Relaxed structures from a DFT study of amorphous TiN; melt-quenched

They can include metastable forms, forms that only their symmetry keeps from distorting, and reference structures, such as a clean host or a free molecule. Many lattices were held, and may come from another functional. Learned potentials proposed many of the starting structures, and made any amorphous part.

A cell of the glass (70 N and 70 Ti atoms), relaxed in PBEsol with its volume free:
140
Lattice="11.3608 0 0 0 11.3608 0 0 0 11.3608" pbc="T T T"
Ti 6.174 4.416 0.008
N 3.792 9.742 0.01
N 7.435 6.097 0.058
Ti 7.603 8.139 0.116
N 9.657 0.482 0.17
Ti 10.736 9.929 0.261
Ti 4.822 7.967 0.437
Ti 1.982 9.029 0.447
N 11.154 5.55 0.641
Ti 8.038 10.746 0.581
N 7.186 3.076 0.952
N 2.907 7.221 0.962
Ti 5.501 1.737 1.063
Ti 2.562 3.059 1.145
N 3.363 1.023 1.239
N 4.649 3.57 1.211
N 0.159 8.101 1.195
N 6.218 9.415 1.229
Ti 10.545 3.818 1.348
Ti 4.011 5.472 1.312
N 0.53 2.115 1.538
Ti 1.466 0.237 1.844
Ti 1.407 6.101 1.807
Ti 4.335 10.41 1.904
Ti 9.956 6.837 2.009
Ti 7.172 6.023 2.056
Ti 9.827 0.973 2.247
N 8.127 7.796 2.209
N 5.178 6.866 2.322
N 2.339 9.636 2.313
N 9.062 5.144 2.352
N 8.508 10.776 2.416
N 11.046 10.595 2.494
Ti 8.122 3.436 2.578
N 2.585 4.55 2.592
N 5.519 0.605 2.669
Ti 3.423 7.88 2.849
Ti 6.208 8.459 2.975
Ti 0.561 8.771 3.064
Ti 3.735 1.351 3.204
N 10.103 2.961 3.232
N 8.044 1.688 3.406
N 6.482 4.402 3.43
Ti 8.96 9.156 3.384
Ti 0.685 2.623 3.527
Ti 4.451 3.93 3.456
Ti 7.078 11.352 3.605
N 1.753 7.041 3.655
N 4.525 9.377 3.729
N 1.904 0.842 3.784
N 10.311 7.491 3.929
Ti 10.22 4.868 4.1
Ti 2.778 10.376 4.165
Ti 0.127 11.292 4.358
N 0.648 4.29 4.537
Ti 2.243 5.304 4.474
N 7.38 9.458 4.463
Ti 6.642 2.651 4.612
N 4.576 2.351 4.714
Ti 9.435 1.811 4.903
N 0.963 9.587 4.999
N 4.153 4.999 5.113
Ti 6.248 5.407 5.112
N 0.158 1.76 5.342
N 7.13 0.793 5.502
N 8 6.179 5.536
N 5.459 7.221 5.518
N 9.752 11.116 5.477
Ti 1.437 7.675 5.609
Ti 4.714 9.023 5.738
Ti 5.162 0.826 5.831
Ti 2.143 1.466 5.78
Ti 9.673 7.146 5.782
N 3.597 11.066 6.02
N 10.35 5.295 6.162
Ti 8.002 10.444 6.176
N 6.63 3.747 6.305
Ti 10.669 9.53 6.315
Ti 0.083 3.544 6.353
N 1.898 5.946 6.42
Ti 4.322 3.442 6.464
Ti 8.614 4.361 6.517
N 3.043 8.341 6.54
Ti 3.903 6.432 6.611
Ti 7.01 7.561 6.7
Ti 2.017 10.168 6.707
N 9.541 2.498 6.821
N 2.262 3.148 6.798
Ti 10.852 0.805 7.038
N 8.723 8.691 7.097
N 11.297 7.775 7.178
Ti 7.589 1.685 7.261
N 5.889 9.257 7.273
N 1.534 0.6 7.494
N 5.323 1.715 7.501
Ti 2.14 4.796 7.904
Ti 10.954 5.959 8.012
Ti 3.608 0.549 8.068
N 4.241 4.882 8.084
N 7.616 11.189 8.122
Ti 6.276 4.362 8.188
N 6.86 6.421 8.241
N 0.278 3.956 8.383
N 8.532 4.439 8.439
Ti 1.458 2.213 8.628
Ti 1.658 8.106 8.553
Ti 4.405 9.241 8.655
Ti 7.331 9.352 8.733
N 2.582 10.037 8.691
Ti 9.973 8.66 8.842
Ti 9.856 2.934 8.858
N 3.519 7.434 8.897
N 10.968 1.141 9.064
Ti 0.783 10.77 9.202
N 8.189 1.897 9.29
N 1.132 6.171 9.318
Ti 5.263 6.735 9.303
Ti 9.194 0.087 9.409
Ti 6.142 1.394 9.395
N 4.809 11.186 9.364
N 9.864 6.83 9.469
N 3.16 1.945 9.557
Ti 8.21 5.927 9.578
N 5.835 3.318 9.824
Ti 3.876 3.752 9.835
N 0.363 8.928 9.946
N 5.93 8.517 10.065
Ti 0.557 4.434 10.382
N 8.828 9.538 10.405
Ti 2.756 6.376 10.466
Ti 3.088 0.256 10.773
N 10.189 3.261 10.848
Ti 11.339 7.109 10.775
N 4.729 5.88 10.899
Ti 5.623 10.376 10.886
Ti 11.295 1.458 11.073
N 2.431 4.474 11.15
N 6.749 0.675 11.234
Ti 8.436 2.114 11.221
N 1.161 11.049 11.252

A cell of the glass (70 N and 70 Ti atoms), relaxed in PBEsol with its volume free:
140
Lattice="11.4674 0 0 0 11.4674 0 0 0 11.4674" pbc="T T T"
Ti 3.687 2.983 0.095
Ti 11.455 8.468 0.132
N 0.529 6.441 0.208
N 9.505 8.918 0.235
Ti 3.135 9.489 0.159
N 5.3 9.571 0.169
Ti 1.159 4.575 0.34
N 5.766 5.852 0.274
Ti 7.473 9.38 0.262
N 3.244 7.565 0.845
N 2.152 2.14 0.949
N 10.985 3.599 0.969
N 8.682 5.739 1.224
Ti 0.238 1.768 1.335
Ti 3.875 5.574 1.299
Ti 9.106 3.873 1.479
Ti 5.155 8.055 1.488
Ti 9.19 7.566 1.733
N 7.185 7.929 1.681
N 5.281 0.479 1.828
N 7.68 2.431 1.754
N 2.596 10.439 1.769
Ti 0.555 10.547 1.842
N 10.159 0.191 1.904
Ti 8.179 0.479 1.906
Ti 5.693 2.356 1.906
N 4.397 3.777 1.944
Ti 6.761 5.941 1.905
Ti 3.308 0.687 1.979
Ti 1.462 7.11 2.009
N 0.078 8.599 2.2
N 1.891 5.122 2.348
Ti 2.582 3.277 2.789
Ti 0.002 4.115 2.924
N 4.973 6.347 2.87
N 5.109 9.2 3.164
N 7.607 10.694 3.258
N 0.769 2.351 3.409
N 9.632 3.529 3.396
Ti 3.197 9.76 3.435
N 7.07 4.745 3.514
Ti 7.158 8.757 3.479
Ti 9.562 10.11 3.526
Ti 5.603 11.14 3.574
Ti 10.364 1.469 3.709
N 2.503 7.823 3.715
N 9.186 8.06 3.677
Ti 7.748 2.892 3.759
Ti 5.082 4.444 3.865
N 3.617 0.293 4.01
N 5.79 2.391 4.071
Ti 0.693 9.073 4.09
N 11.267 10.932 4.052
Ti 1.503 0.512 4.266
Ti 10.712 6.654 4.343
Ti 4.578 7.553 4.279
Ti 2.027 5.849 4.38
N 3.183 3.86 4.69
N 0.27 4.883 4.808
Ti 4.184 1.942 5.01
N 6.574 7.652 5.059
N 2.124 10.136 5.17
Ti 7.897 0.229 5.258
Ti 1.333 3.227 5.347
Ti 9.868 4.027 5.332
Ti 7.333 5.453 5.345
N 9.092 1.925 5.396
N 0.529 7.551 5.438
N 9.337 5.977 5.459
N 8.426 9.844 5.51
N 5.929 11.34 5.571
Ti 8.576 7.878 5.707
Ti 2.385 8.257 5.833
N 5.546 4.888 5.935
Ti 3.977 10.758 5.95
N 3.431 6.523 5.97
N 1.332 1.289 6.053
Ti 6.409 9.48 6.142
Ti 10.865 1.442 6.391
N 4.456 8.863 6.354
Ti 3.649 4.684 6.538
N 8.227 4.135 6.726
Ti 5.432 6.995 6.706
Ti 1.296 10.749 6.894
N 10.905 11.085 6.996
N 4.072 1.195 7.073
N 7.365 6.601 7.131
N 1.904 3.759 7.307
Ti 9.342 10.159 7.308
N 7.924 0.114 7.447
Ti 8.49 2.327 7.4
Ti 6.033 0.702 7.475
Ti 9.174 5.9 7.507
Ti 0.008 7.687 7.543
N 9.593 8.169 7.474
N 1.659 8.853 7.568
Ti 2.332 1.787 7.699
Ti 6.396 4.318 7.72
Ti 0.057 3.931 7.941
N 11.146 5.819 7.862
N 6.665 2.438 8.208
Ti 3.39 7.92 8.201
N 10.312 2.297 8.304
N 4.475 4.199 8.466
N 5.26 7.488 8.729
N 1.532 0.071 8.784
Ti 11 0.523 8.948
N 2.817 6.278 8.944
Ti 7.183 7.2 8.918
Ti 3.607 11.305 8.879
Ti 4.957 2.411 9.241
Ti 2.561 4.238 9.225
N 5.624 11.375 9.288
N 6.684 5.28 9.37
N 9.742 10.551 9.357
Ti 7.684 10.988 9.386
Ti 1.367 9.562 9.454
N 0.078 7.993 9.584
N 3.349 9.37 9.605
N 3.031 2.039 9.693
N 9.053 6.502 9.692
Ti 9.479 8.567 9.656
Ti 5.392 9.295 9.675
Ti 4.812 5.73 9.832
N 7.44 9.012 9.762
N 0.513 4.18 9.868
Ti 10.991 6.078 9.861
Ti 10.514 2.987 10.449
Ti 2.263 6.868 10.724
Ti 1.726 0.767 10.763
N 8.691 3.59 10.841
Ti 7.918 5.341 10.812
N 11.199 1.204 10.86
N 3.126 4.891 11.058
Ti 7.517 2.112 11.213
N 5.576 2.305 11.192
N 0.872 10.246 11.307
N 7.777 0.003 11.431
Ti 5.64 0.114 11.37
Ti 9.906 11.03 11.358

A cell of the glass (70 N and 70 Ti atoms), relaxed in PBEsol with its volume free:
140
Lattice="11.4983 0 0 0 11.4983 0 0 0 11.4983" pbc="T T T"
Ti 6.896 3.088 0.014
Ti 3.08 1.496 0.136
N 2.129 4.042 0.29
Ti 9.751 4.299 0.255
N 11.029 5.902 0.3
Ti 0.624 11.098 0.334
Ti 6.109 0.506 0.352
Ti 6.842 6.337 0.375
N 7.042 10.302 0.698
Ti 3.83 7.362 0.88
Ti 9.129 10.119 0.989
Ti 3.429 10.229 1.123
N 10.369 0.465 1.156
N 8.36 5.418 1.161
Ti 9.555 7.024 1.302
N 10.774 8.855 1.271
N 4.52 0.312 1.538
Ti 1.201 8.318 1.563
N 6.944 1.976 1.674
Ti 0.879 2.483 1.662
N 4.586 4.48 1.716
N 5.634 7.12 1.702
Ti 9.08 2.023 1.751
N 1.975 6.348 1.774
Ti 4.813 2.453 1.923
Ti 6.586 8.854 1.917
N 2.806 2.397 2.014
N 10.585 3.632 1.995
N 1.465 10.548 2.059
Ti 2.762 4.529 2.234
Ti 0.099 5.365 2.198
N 8.385 8.583 2.447
N 3.203 8.655 2.356
Ti 11.371 11.454 2.886
Ti 8.74 4.77 3.138
Ti 5.266 5.645 3.075
N 10.125 6.393 3.073
Ti 10.366 8.514 3.293
N 6.797 4.633 3.428
Ti 5.275 11.47 3.385
N 0.741 1.59 3.549
N 0.884 8.032 3.542
Ti 2.665 7.165 3.563
N 5.936 9.557 3.567
N 9.779 10.529 3.599
Ti 2.843 1.4 3.739
Ti 6.924 2.486 3.694
Ti 2.249 9.91 3.735
N 4.856 1.977 3.845
N 8.943 2.805 3.797
N 7.15 0.486 4.025
Ti 10.973 3.041 4.042
N 3.478 5.333 4.078
Ti 7.835 10.085 4.105
N 3.583 11.125 4.2
Ti 9.163 0.836 4.426
Ti 10.528 6.028 4.972
Ti 2.183 4.155 5.064
N 0.356 4.628 5.095
N 8.696 5.4 5.315
Ti 5.388 8.904 5.306
N 3.133 8.003 5.409
N 10.323 8.034 5.371
N 0.838 10.39 5.386
N 2.583 2.208 5.491
Ti 4.623 2.825 5.542
Ti 6.769 5.074 5.474
N 6.084 7.005 5.471
Ti 8.209 7.507 5.547
Ti 0.943 8.36 5.482
Ti 10.273 10.037 5.54
N 6.709 2.975 5.586
Ti 0.766 1.002 5.658
N 8.452 10.946 5.829
N 10.471 1.883 5.881
Ti 8.865 3.14 5.921
Ti 4.08 6.192 5.904
Ti 6.868 0.74 6.051
N 5.821 10.56 6.482
N 2.922 4.656 6.853
Ti 9.371 0.522 7.234
Ti 0.856 4.888 7.25
Ti 7.559 9.677 7.285
N 7.988 1.889 7.402
N 4.761 2.162 7.408
Ti 8.839 5.499 7.442
Ti 10.471 8.04 7.432
N 1.044 8.314 7.432
Ti 3.061 8.418 7.389
Ti 2.662 2.447 7.531
N 10.404 4.272 7.533
N 6.765 5.117 7.524
N 8.388 7.633 7.532
N 10.374 10.088 7.54
N 1.178 0.97 7.606
Ti 6.502 3.147 7.563
Ti 0.863 10.374 7.598
Ti 6.373 7.126 7.687
N 4.355 6.991 7.877
Ti 11.119 2.504 8.072
N 3.074 10.183 8.276
Ti 4.978 10.657 8.259
N 8.119 11.015 8.618
Ti 3.27 5.533 8.67
N 6.088 9.111 8.675
N 10.06 1.111 9.05
Ti 1.131 7.299 9.057
N 1.34 5.326 9.271
Ti 7.984 1.424 9.449
Ti 10.769 5.276 9.412
N 10.696 7.361 9.352
Ti 9.973 10.593 9.405
Ti 1.603 0.629 9.531
Ti 4.951 1.915 9.468
N 6.721 3.003 9.502
Ti 6.952 5.054 9.469
N 2.972 2.074 9.586
N 8.799 5.374 9.59
Ti 8.69 7.493 9.562
N 5.873 0.2 9.842
Ti 4.796 7.727 9.767
N 0.455 10.289 9.836
N 6.673 7.026 9.945
Ti 1.437 3.389 10.115
Ti 2.439 9.517 10.127
Ti 7.203 10.105 10.115
N 10.951 3.472 10.151
N 3.754 6.208 10.646
N 9.032 9.247 10.646
Ti 10.508 1.69 10.836
Ti 11.067 8.646 10.828
N 1.48 7.911 10.951
N 2.61 11.182 11.075
N 8.758 2.448 11.249
N 6.105 4.795 11.213
N 4.119 8.937 11.222
N 0.995 1.574 11.321
Ti 4.196 4.364 11.319
Ti 1.548 5.92 11.328
N 4.924 2.399 11.41
